Relaxed structures from a DFT study of these cases:
- an O vacancy with 2 N in place of 2 O beside it near the interface of amorphous Al2O3 on amorphous InGaZnO4
- an O vacancy near the interface of amorphous Al2O3 on amorphous InGaZnO4

They can include metastable forms and reference structures, such as a clean host or a free molecule. Learned potentials proposed many of the starting structures, and made any amorphous part.

A periodic cell (Al52Ga20In20N2O155Zn20, charge +2, net moment 2 μB), relaxed in r2SCAN:
269
Lattice="11 0 0 0 11 0 0 0 25.6374" pbc="T T T"
O 7.586 9.494 0.225
O 0.289 9.929 0.248
Ga 8.313 3.761 0.313
In 2.593 3.959 0.5
O 5.708 7.193 0.65
Zn 6.99 0.271 0.713
Zn 3.579 0.539 0.694
In 9.419 9.101 1.047
Ga 5.708 5.311 1.072
O 8.983 5.337 1.094
In 3.593 7.522 1.091
O 5.875 3.251 1.171
In 10.959 6.16 1.18
O 1.407 7.731 1.156
O 3.855 5.39 1.347
O 9.1 2.671 1.612
Zn -0.001 2.913 1.643
O 3.33 9.84 1.643
O 3.115 2.207 1.654
O 0.429 0.988 1.751
Zn 1.454 9.652 1.855
O 0.936 4.491 2.186
O 5.809 0.296 2.37
O 8.757 10.645 2.428
O 9.61 7.57 2.546
Ga 5.752 2.134 2.554
O 6.397 5.589 2.868
Zn 8.438 5.835 2.932
Ga 10.331 0.342 3.053
O 4.293 7.721 3.105
Ga 2.829 2.04 3.442
Zn 8.812 2.92 3.491
O 0.344 9.753 3.488
In 4.243 9.907 3.53
O 0.987 6.734 3.726
O 7.121 2.13 3.808
O 4.574 2.728 3.879
Zn 4.952 4.736 3.935
Ga 1.309 4.895 3.973
Ga 10.68 8.012 3.993
In 7.341 10.94 4.098
Zn 2.817 7.148 4.211
O 2.903 0.413 4.264
O 9.334 4.578 4.264
In 6.022 7.349 4.298
O 1.62 3.032 4.355
O 10.066 1.493 4.465
O 5.986 9.42 4.522
O 3.177 5.232 4.564
O 7.919 6.945 5.009
Zn 1.535 10.21 5.008
O 2.888 8.846 5.108
Ga 5.74 2.466 5.449
O 6.149 4.283 5.514
O 8.719 10.056 5.451
Zn 0.084 2.967 5.61
O 10.644 8.166 5.809
O 6.641 0.958 5.935
O 0.817 4.907 5.905
In 8.226 5.033 5.942
O 5.08 6.851 6.157
In 2.773 4.061 6.348
In 9.713 0.557 6.424
O 4.152 2.351 6.536
In 8.633 8.261 6.596
Zn 0.246 6.527 6.725
O 0.754 10.764 6.704
Zn 2.743 0.945 6.913
In 3.808 8.269 6.888
O 9.716 2.625 7.018
O 1.485 2.504 7.108
O 4.142 10.408 7.206
Zn 5.604 5.383 7.375
O 9.359 6.33 7.39
O 1.709 7.666 7.602
In 6.321 10.844 7.609
O 7.388 4.452 7.789
O 7.026 8.865 7.838
Ga 0.74 9.263 7.804
O 3.958 4.505 8.024
O 8.405 0.433 8.121
In 8.055 2.568 8.449
Ga 4.365 2.705 8.479
O 6.042 1.869 8.591
O 10.068 9.062 8.623
In 0.239 3.043 8.705
O 3.256 1.191 9.046
Zn 8.495 5.541 9.01
O 4.135 8.35 9
Ga 3.779 10.268 9.059
O 1.89 9.804 9.248
O 5.895 6.082 9.329
O 9.434 3.838 9.571
Zn 2.241 7.65 9.58
In 6.231 8.123 9.602
O 10.825 1.252 9.738
O 5.539 10.414 9.847
In 9.29 10.906 9.947
Zn 1.552 0.532 10.038
O 1.692 3.847 9.954
Ga 9.958 7.904 10.126
O 8.288 7.058 10.257
O 4.56 3.339 10.358
Ga 4.692 5.214 10.403
O 0.482 6.949 10.357
Zn 6.045 1.437 10.511
O 8.006 1.517 10.598
O 3.207 6.384 10.745
Ga 2.867 2.925 11.123
O 9.742 9.381 11.297
In 9.317 2.856 11.521
In 1.234 5.327 11.495
O 2.151 1.331 11.671
O 3.189 9.203 11.755
Zn 4.782 10.284 11.786
Zn 7.49 6.249 11.989
Ga 4.181 7.49 11.964
O 5.791 8.536 11.995
O 5.408 5.86 12.112
O 5.158 1.096 12.178
O 10.967 3.766 12.206
O 2.852 4.178 12.439
O 8.066 4.425 12.352
O 10.071 1.189 12.825
Ga 0.93 1.257 13.044
Ga 9.768 8.914 13.086
O 8.222 7.785 13.19
Ga 2.214 9.134 13.32
O 0.53 8.245 13.396
Zn 3.945 5.231 13.478
O 3.3 7.244 13.54
O 0.809 5.594 13.629
Ga 6.08 1.23 13.693
Ga 6.638 8.562 13.749
O 1.482 10.751 13.939
Al 0.195 4.004 13.971
N 7.579 2.271 14.08
Al 8.05 4.107 14.057
O 6.419 10.356 14.208
O 1.101 2.546 14.3
Al 0.697 6.963 14.637
O 9.499 9.928 14.571
In 9.332 1.049 14.85
O 9.616 3.92 14.81
O 7.469 5.564 14.913
O 3.094 9.215 15.049
O 5.761 7.655 15.206
O 5.322 1.36 15.428
O 4.173 5.695 15.369
Al 3.653 7.527 15.375
O 10.218 7.224 15.534
Al 1.964 10.432 15.686
O 3.084 3.41 15.835
Al 5.89 5.764 15.793
O 1.999 6.767 15.776
Al 6.267 10.929 15.925
Al 8.671 6.483 15.998
Al 9.847 8.968 16.032
Al 1.429 2.512 16.082
O 0.722 4.269 16.172
Al 2.451 5.041 16.155
O 2.287 1.002 16.319
O 7.94 0.24 16.358
O 10.579 1.896 16.402
Al 4.549 2.657 16.414
O 8.218 8.221 16.354
O 0.468 9.659 16.39
N 5.847 4.004 16.578
Al 9.932 3.613 16.667
O 5.529 9.692 16.86
Al 6.562 8.21 16.978
O 8.947 5.143 17.128
O 8.152 2.789 17.199
O 6.659 6.388 17.345
O 3.964 7.647 17.305
Al 7.354 4.293 17.622
O 2.732 10.136 17.672
Al 7.97 1.172 17.858
O 2.589 5.199 17.909
Al 4.181 9.278 17.908
O 4.283 1.899 17.962
O 1.555 2.571 18.093
Al 0.983 9.576 18.114
Al 2.632 1.03 18.189
Al 2.757 6.867 18.387
O 10.331 3.51 18.514
O 6.501 0.537 18.624
O 1.398 7.941 18.579
O 10.216 9.096 18.614
Al 10.932 1.81 18.745
Al 1.198 4.304 18.668
O 6.806 8.483 18.741
O 9.381 0.844 18.833
O 0.909 0.212 18.856
O 0.15 5.739 18.889
Al 7.247 6.766 19.172
O 7.518 4.73 19.323
Al 9.501 5.036 19.265
O 8.98 6.812 19.341
Al 10.725 7.43 19.305
Al 5.126 1.493 19.501
O 4.582 9.32 19.657
Al 9.512 10.304 19.706
Al 6.41 9.946 19.825
O 3.351 0.848 19.924
O 3.489 6.745 19.989
O 5.976 6.365 20.345
O 1.903 4.253 20.375
O 0.489 1.921 20.501
O 6.019 2.789 20.457
O 8.015 10.196 20.537
Al 1.017 0.196 20.762
Al 6.171 4.605 20.807
Al 4.886 7.743 20.787
O 5.602 0.334 20.884
O 2.078 9.737 20.858
O 9.815 4.694 20.979
O 0.137 7.456 21.029
Al 3.776 10.426 20.998
Al 2.981 5.475 21.098
O 10.477 10.382 21.124
Al 1.34 3.012 21.521
O 6.252 8.759 21.466
O 4.41 4.562 21.645
Al 6.628 1.647 21.837
Al 1.684 8.172 21.801
Al 0.099 5.777 21.864
O 3.655 8.296 22.023
O 1.874 6.297 22.198
Al 7.622 9.618 22.167
O 8.29 2.343 22.263
O 7.213 4.859 22.305
Al 8.89 4.194 22.416
O 2.729 2.457 22.523
O 1.045 0.462 22.568
O 0.496 4.005 22.673
O 3.904 10.942 22.787
Al 4.175 3.371 22.936
Al 10.638 10.248 22.909
O 7.011 0.105 23.026
O 9.091 9.084 23.017
O 5.638 2.396 23.139
O 9.81 5.938 23.119
Al 2.509 0.862 23.34
O 0.79 8.856 23.297
O 5.047 6.456 23.567
Al 6.599 5.773 23.708
Al 4.168 7.927 23.653
Al 9.302 7.465 23.784
Al 5.381 10.842 23.777
Al 8.732 1.73 23.886
O 10.029 0.546 24.206
O 9.342 3.546 24.214
O 7.599 7.175 24.203
O 5.383 9.134 24.266
Al 0.123 3.962 24.358
O 4.089 3.493 24.7
O 2.854 8.06 24.788
O 2.176 0.543 24.996
Al 5.742 2.657 25.029
Al 1.067 8.402 25.033
O 6.714 4.621 25.092
O 7.529 1.966 25.193
O 1.019 5.178 25.235
Al 6.579 8.232 25.212
O 5.227 0.826 25.26
O 10.288 7.672 25.251
O 0.621 2.599 25.36
Al 0.469 0.764 25.516

A periodic cell (Al52Ga20In20N2O155Zn20, charge +1, net moment 1 μB), relaxed in r2SCAN:
269
Lattice="11 0 0 0 11 0 0 0 25.6374" pbc="T T T"
O 7.596 9.476 0.236
Ga 8.301 3.732 0.322
O 0.287 9.906 0.256
In 2.586 3.935 0.503
Zn 6.925 0.237 0.671
Zn 3.574 0.513 0.675
O 5.718 7.178 0.657
Ga 5.706 5.293 1.085
O 8.989 5.307 1.086
In 3.595 7.506 1.089
O 1.404 7.704 1.136
In 9.424 9.081 1.088
O 5.873 3.217 1.182
In 10.964 6.13 1.159
O 3.851 5.376 1.328
O 3.095 2.178 1.632
O 9.068 2.642 1.634
Zn 10.97 2.874 1.646
O 3.35 9.789 1.6
O 0.403 0.955 1.769
Zn 1.475 9.623 1.854
O 0.932 4.446 2.167
O 5.793 0.263 2.319
O 9.643 7.513 2.547
Ga 5.795 2.083 2.566
O 8.814 10.552 2.557
O 6.411 5.55 2.878
Zn 8.459 5.77 2.937
Ga 10.386 0.296 3.142
O 4.34 7.693 3.101
Ga 2.852 1.998 3.427
Zn 8.831 2.832 3.538
O 0.402 9.697 3.504
In 4.312 9.877 3.481
O 1.056 6.69 3.689
O 7.138 2.03 3.844
O 4.599 2.668 3.88
Zn 4.996 4.681 3.979
Ga 1.333 4.846 3.953
Ga 10.738 7.945 3.983
O 2.923 0.339 4.17
Zn 2.879 7.101 4.232
In 7.444 10.904 4.236
O 9.313 4.519 4.267
In 6.07 7.322 4.314
O 1.636 2.974 4.353
O 3.2 5.173 4.55
O 6.056 9.396 4.487
O 10.072 1.428 4.561
Zn 1.608 10.152 5.014
O 7.949 6.913 5.064
O 2.962 8.799 5.119
Ga 5.72 2.386 5.491
O 6.164 4.196 5.539
Zn 0.071 2.9 5.628
O 8.758 10.079 5.687
O 10.686 8.092 5.787
O 0.803 4.856 5.856
O 6.663 0.925 6.035
In 8.241 4.984 5.969
O 5.097 6.782 6.144
In 2.749 4 6.324
O 4.099 2.279 6.527
In 9.783 0.515 6.73
Zn 0.281 6.468 6.73
In 8.712 8.209 6.692
O 0.852 10.708 6.723
In 3.876 8.229 6.91
Zn 2.686 0.891 6.992
O 9.673 2.626 7.086
O 1.439 2.504 7.155
O 4.192 10.352 7.237
Zn 5.6 5.337 7.399
O 9.409 6.226 7.407
O 1.771 7.582 7.594
In 6.39 10.797 7.723
O 7.381 4.448 7.818
Ga 0.789 9.176 7.802
O 7.027 8.782 7.874
O 3.929 4.462 7.998
O 8.396 0.424 8.405
In 8.002 2.569 8.528
Ga 4.312 2.678 8.47
O 10.099 8.884 8.492
O 5.992 1.888 8.621
In 0.174 3.063 8.759
O 3.249 1.142 9.023
Zn 8.486 5.541 9.043
O 4.176 8.283 9.035
Ga 3.802 10.192 9.072
O 1.919 9.726 9.252
O 10.865 1.094 9.416
O 5.892 6.019 9.364
Zn 2.237 7.571 9.579
O 9.365 3.83 9.688
In 6.27 8.058 9.659
O 5.539 10.41 9.87
Zn 1.567 0.494 9.969
O 1.58 3.911 10.014
Ga 9.939 7.951 10.11
O 8.293 7.037 10.32
In 9.304 0.217 10.419
O 4.465 3.336 10.39
O 0.449 6.966 10.402
Zn 5.896 1.499 10.535
Ga 4.682 5.204 10.451
O 7.839 1.702 10.748
O 3.173 6.338 10.769
Ga 2.77 2.996 11.155
O 9.772 9.409 11.304
O 2.065 1.373 11.593
In 1.102 5.352 11.589
In 9.044 3.083 11.734
O 3.191 9.186 11.727
Zn 4.797 10.244 11.783
Ga 4.149 7.465 11.969
O 5.785 8.493 11.993
O 5.061 1.067 12.199
O 5.338 5.848 12.168
Zn 7.553 6.262 12.177
O 10.823 3.778 12.314
O 10.014 1.071 12.533
O 2.704 4.18 12.538
O 7.773 4.431 12.659
Ga 0.843 1.25 12.943
Ga 9.797 8.989 13.127
O 8.255 7.895 13.163
Ga 2.214 9.127 13.288
O 0.525 8.276 13.415
Zn 3.915 5.206 13.499
O 3.231 7.256 13.533
Ga 6.095 1.176 13.642
O 0.589 5.643 13.679
Ga 6.644 8.563 13.744
O 1.491 10.779 13.85
N 7.634 2.14 14.016
Al 0.051 4.027 14.106
O 6.452 10.336 14.191
O 0.859 2.445 14.305
Al 7.695 4.04 14.441
O 9.556 9.992 14.638
Al 0.668 7.021 14.682
In 9.363 1.089 14.855
O 9.446 3.796 14.924
O 7.594 5.856 14.858
O 3.104 9.253 15.012
O 5.718 7.705 15.177
O 5.297 1.312 15.349
O 4.174 5.75 15.377
Al 3.647 7.561 15.359
Al 1.986 10.497 15.59
O 3.137 3.439 15.732
Al 5.938 5.833 15.675
O 10.268 7.339 15.672
O 1.998 6.787 15.772
N 6.209 3.991 15.945
Al 6.284 10.942 15.894
Al 1.457 2.533 16.031
O 0.723 4.263 16.031
Al 8.716 6.579 16.028
Al 2.484 5.059 16.108
O 2.349 1.047 16.241
Al 4.743 2.797 16.218
Al 9.862 9.065 16.184
O 7.941 0.295 16.361
O 8.198 8.297 16.376
O 0.539 9.744 16.353
O 10.605 1.873 16.519
Al 9.879 3.575 16.719
O 5.543 9.721 16.85
Al 6.538 8.219 16.964
O 8.962 5.178 17.128
O 6.604 6.389 17.311
O 3.945 7.695 17.291
O 8.202 2.815 17.369
Al 7.312 4.328 17.459
O 2.798 10.231 17.661
O 4.446 2.107 17.843
Al 7.984 1.18 17.883
O 2.564 5.213 17.866
Al 4.202 9.313 17.902
O 1.619 2.603 18.03
Al 2.772 1.145 18.067
Al 1.064 9.642 18.051
Al 2.737 6.889 18.343
O 10.183 9.121 18.439
O 10.412 3.545 18.506
O 6.515 0.528 18.62
Al 10.963 1.793 18.642
O 1.405 8.005 18.554
Al 1.199 4.317 18.667
O 6.751 8.47 18.735
O 0.908 0.211 18.844
O 9.396 0.839 18.842
O 0.157 5.782 18.845
Al 7.21 6.745 19.133
O 7.434 4.78 19.214
Al 9.482 5.074 19.176
Al 10.72 7.465 19.232
O 8.961 6.85 19.281
Al 5.203 1.573 19.418
Al 9.522 10.283 19.649
O 4.575 9.358 19.659
O 3.464 0.946 19.775
Al 6.408 9.954 19.812
O 3.472 6.754 19.947
O 0.506 1.929 20.44
O 6.06 2.824 20.442
O 1.889 4.264 20.362
O 5.967 6.397 20.365
O 8.031 10.152 20.5
Al 0.984 0.205 20.725
Al 6.174 4.634 20.784
Al 4.862 7.772 20.77
O 5.619 0.383 20.86
O 9.774 4.744 20.908
O 2.139 9.82 20.857
Al 3.816 10.564 20.914
O 0.142 7.512 20.962
Al 2.968 5.495 21.076
O 10.488 10.324 21.077
Al 1.31 3.015 21.497
O 6.215 8.8 21.471
O 4.394 4.571 21.626
Al 6.633 1.677 21.824
Al 0.059 5.82 21.791
Al 1.7 8.2 21.774
O 3.619 8.208 22.029
Al 7.619 9.622 22.143
O 1.819 6.286 22.158
O 8.306 2.343 22.252
O 7.223 4.857 22.29
Al 8.918 4.202 22.385
O 1.001 0.486 22.538
O 2.703 2.465 22.508
O 0.392 3.964 22.633
O 3.896 10.964 22.737
Al 4.161 3.378 22.922
Al 10.627 10.241 22.883
O 7.009 0.108 23.005
O 9.082 9.08 22.998
O 5.637 2.42 23.12
O 9.795 5.96 23.067
Al 2.479 0.853 23.312
O 0.794 8.865 23.278
O 5.05 6.423 23.601
Al 6.607 5.749 23.709
Al 4.164 7.89 23.653
Al 5.369 10.824 23.733
Al 9.291 7.466 23.777
Al 8.729 1.726 23.88
O 10.014 0.525 24.197
O 9.324 3.546 24.222
O 7.596 7.162 24.202
Al 0.111 3.921 24.343
O 5.378 9.12 24.254
O 4.074 3.475 24.689
O 2.846 8.039 24.779
O 2.159 0.516 24.97
Al 5.732 2.651 25.02
Al 1.062 8.39 25.02
O 6.704 4.596 25.097
O 5.207 0.812 25.212
O 7.516 1.945 25.181
O 1.015 5.138 25.208
O 10.283 7.662 25.238
Al 6.577 8.219 25.212
O 0.592 2.563 25.359
Al 0.455 0.732 25.522

A periodic cell (Al52Ga20In20N2O155Zn20, charge -1, net moment 1 μB), relaxed in r2SCAN:
269
Lattice="11 0 0 0 11 0 0 0 25.6374" pbc="T T T"
O 7.61 9.492 0.227
O 0.306 9.927 0.241
Ga 8.304 3.751 0.321
In 2.585 3.956 0.493
O 5.733 7.177 0.639
Zn 6.952 0.257 0.678
Zn 3.604 0.534 0.703
Ga 5.713 5.297 1.089
O 8.988 5.327 1.082
In 3.606 7.52 1.082
O 1.414 7.722 1.122
In 9.441 9.101 1.088
O 5.889 3.235 1.172
In 10.968 6.149 1.171
O 3.857 5.394 1.303
O 3.108 2.212 1.619
O 9.083 2.656 1.61
O 3.373 9.784 1.571
Zn 10.982 2.889 1.653
O 0.42 0.973 1.759
Zn 1.5 9.642 1.845
O 0.947 4.463 2.151
O 5.766 0.292 2.269
O 9.664 7.527 2.538
O 8.832 10.582 2.523
Ga 5.817 2.101 2.563
O 6.424 5.544 2.867
Zn 8.472 5.787 2.958
Ga 10.408 0.305 3.137
O 4.365 7.696 3.079
Ga 2.868 2.022 3.415
Zn 8.858 2.839 3.526
O 0.423 9.707 3.483
In 4.351 9.882 3.455
O 1.09 6.709 3.651
O 7.171 2.028 3.811
O 4.616 2.684 3.87
Ga 1.35 4.863 3.939
Zn 5.023 4.695 4.003
Ga 10.768 7.953 3.973
O 2.945 0.342 4.098
Zn 2.913 7.109 4.231
In 7.495 10.921 4.248
O 1.64 2.989 4.327
O 9.348 4.524 4.252
In 6.096 7.325 4.309
O 6.117 9.395 4.412
O 10.091 1.452 4.53
O 3.216 5.181 4.535
O 7.98 6.889 5.04
Zn 1.655 10.167 4.983
O 3.01 8.816 5.094
Ga 5.698 2.39 5.499
O 6.19 4.185 5.542
Zn 0.065 2.929 5.604
O 8.833 10.105 5.658
O 0.815 4.885 5.827
O 10.71 8.091 5.769
O 6.594 0.89 5.974
In 8.29 4.959 5.986
O 5.096 6.783 6.118
In 2.747 4.03 6.327
O 4.077 2.298 6.517
Zn 0.294 6.48 6.739
In 8.726 8.226 6.661
O 0.913 10.716 6.687
In 9.845 0.535 6.764
In 3.898 8.245 6.908
Zn 2.666 0.911 7.009
O 9.639 2.672 7.031
O 1.425 2.538 7.125
O 4.177 10.364 7.253
Zn 5.623 5.355 7.393
O 9.432 6.238 7.409
O 1.792 7.594 7.575
In 6.366 10.819 7.705
O 7.389 4.464 7.83
O 6.993 8.795 7.784
Ga 0.821 9.198 7.782
O 3.939 4.484 7.992
O 8.377 0.412 8.334
O 10.117 8.908 8.444
In 8.005 2.572 8.53
Ga 4.312 2.695 8.47
O 5.98 1.885 8.581
In 0.167 3.079 8.738
O 3.235 1.168 9.017
O 4.168 8.296 9.038
Zn 8.536 5.511 9.055
Ga 3.79 10.206 9.099
O 10.878 1.028 9.18
O 5.872 6.054 9.331
O 1.909 9.733 9.267
Zn 2.229 7.569 9.563
In 6.274 8.096 9.598
O 9.399 3.811 9.689
Zn 1.538 0.53 9.949
O 5.517 10.428 9.893
O 1.615 3.86 10.002
Ga 9.952 7.93 10.035
O 8.274 7.09 10.224
In 9.349 0.187 10.314
O 4.49 3.353 10.37
Ga 4.666 5.227 10.409
O 0.443 6.924 10.354
Zn 5.923 1.465 10.518
O 7.859 1.683 10.619
O 3.156 6.352 10.768
Ga 2.817 2.961 11.155
O 9.767 9.36 11.234
In 1.094 5.296 11.544
O 2.111 1.335 11.586
O 3.2 9.231 11.747
In 9.018 2.951 11.794
Ga 4.158 7.507 11.941
Zn 4.81 10.31 11.87
Zn 7.49 6.425 12.025
O 5.78 8.534 12.043
O 5.339 5.878 12.115
O 10.12 0.988 12.243
O 5.137 1.138 12.236
O 10.833 3.729 12.299
O 2.73 4.151 12.526
O 8.009 4.683 12.476
Ga 0.838 1.21 12.904
Ga 9.769 8.997 13.041
O 8.218 7.917 13.208
Ga 2.194 9.088 13.291
Zn 3.923 5.241 13.441
O 0.479 8.252 13.447
O 3.24 7.285 13.514
Ga 6.23 1.362 13.652
O 0.702 5.603 13.656
N 7.813 2.306 13.781
Ga 6.608 8.612 13.793
O 1.448 10.738 13.844
Al 0.121 4.002 14.06
Al 7.966 4.158 14.146
O 6.425 10.416 14.187
O 0.829 2.386 14.299
O 9.544 10.068 14.521
Al 0.617 6.96 14.688
In 9.229 1.156 14.914
O 9.542 3.954 14.914
O 7.416 5.654 14.978
O 3.041 9.23 15.05
O 5.688 7.751 15.229
O 4.142 5.728 15.326
Al 3.642 7.549 15.345
O 5.342 1.454 15.352
O 10.146 7.241 15.606
Al 1.881 10.448 15.585
O 3.064 3.38 15.775
O 1.973 6.772 15.772
Al 6.199 0.006 15.87
Al 5.833 5.704 15.923
Al 1.413 2.493 16.047
Al 9.813 9.022 15.95
O 0.722 4.247 16.062
Al 2.469 5.031 16.108
Al 8.547 6.54 16.123
O 2.229 0.97 16.289
O 8.181 8.368 16.306
O 7.875 0.262 16.372
Al 4.619 2.761 16.402
O 0.432 9.677 16.374
O 10.565 1.893 16.507
Al 9.888 3.621 16.712
N 5.811 4.072 16.683
Al 6.533 8.321 16.939
O 5.481 9.792 16.866
O 8.92 5.146 17.207
O 8.226 2.757 17.302
O 6.756 6.541 17.313
O 3.956 7.666 17.301
Al 7.297 4.188 17.637
O 2.714 10.154 17.716
Al 7.961 1.148 17.887
O 4.287 1.855 17.897
O 2.544 5.2 17.872
Al 4.159 9.301 17.905
Al 2.634 1.033 18.139
O 1.571 2.582 18.062
Al 0.971 9.594 18.091
Al 2.731 6.87 18.342
O 10.38 3.543 18.528
O 1.387 7.957 18.558
O 10.224 9.116 18.647
O 6.503 0.556 18.679
Al 10.925 1.806 18.671
Al 1.183 4.304 18.674
O 6.785 8.559 18.729
O 0.892 0.222 18.847
O 9.374 0.834 18.857
O 0.146 5.765 18.899
Al 7.231 6.822 19.122
Al 9.469 5.072 19.217
O 7.494 4.753 19.323
O 8.965 6.857 19.329
Al 10.721 7.455 19.296
Al 5.107 1.524 19.469
O 4.564 9.348 19.664
Al 9.507 10.308 19.725
Al 6.398 9.987 19.828
O 3.335 0.896 19.91
O 3.466 6.757 19.954
O 5.968 6.411 20.312
O 6.003 2.811 20.439
O 1.904 4.255 20.366
O 0.482 1.935 20.469
O 8.007 10.206 20.554
Al 1.006 0.218 20.742
Al 6.181 4.641 20.759
Al 4.864 7.771 20.759
O 5.569 0.365 20.892
O 9.791 4.727 20.949
O 2.079 9.764 20.867
O 0.131 7.483 21.024
Al 3.766 10.482 20.972
Al 2.973 5.491 21.071
O 10.474 10.399 21.139
Al 1.332 3.01 21.503
O 6.225 8.784 21.477
O 4.407 4.59 21.621
Al 6.612 1.672 21.817
Al 0.08 5.79 21.832
Al 1.684 8.185 21.795
O 3.636 8.259 22.02
O 8.283 2.348 22.244
O 1.853 6.291 22.175
Al 7.611 9.622 22.171
O 7.209 4.875 22.283
Al 8.886 4.204 22.39
O 2.729 2.478 22.517
O 1.042 0.496 22.559
O 0.461 3.992 22.649
O 3.885 10.94 22.777
Al 4.177 3.402 22.919
Al 10.641 10.265 22.913
O 7 0.114 23.017
O 9.084 9.089 23.015
O 5.64 2.431 23.119
O 9.806 5.951 23.102
Al 2.506 0.882 23.34
O 0.793 8.872 23.292
O 5.05 6.442 23.569
Al 4.175 7.912 23.644
Al 6.603 5.766 23.705
Al 9.303 7.472 23.782
Al 5.369 10.832 23.751
Al 8.727 1.737 23.872
O 10.021 0.548 24.198
O 9.328 3.55 24.196
O 7.6 7.173 24.192
Al 0.109 3.95 24.343
O 5.393 9.127 24.259
O 4.087 3.504 24.683
O 2.855 8.048 24.764
O 2.18 0.556 24.995
Al 5.739 2.666 25.017
Al 1.071 8.401 25.026
O 6.712 4.605 25.079
O 5.211 0.836 25.207
O 7.523 1.958 25.174
O 1.012 5.169 25.206
O 10.288 7.678 25.243
Al 6.595 8.23 25.216
O 0.594 2.589 25.351
Al 0.473 0.758 25.53
